Relaxed crystal structures

Mg2CdZnS4 (Pmn21), relaxed in r2SCAN+rVV10:
{"group": "Pmn2_1", "cell": {"a": 7.999, "b": 6.881, "c": 6.472}, "sites": [["Mg", "4b", 0.2514, 0.3316, 0], ["Cd", "2a", 0, 0.8377, 0.0001], ["Zn", "2a", 0, 0.1711, 0.5012], ["S", "2a", 0, 0.8475, 0.3932], ["S", "2a", 0, 0.1814, 0.8618], ["S", "4b", 0.2365, 0.333, 0.3773]]}
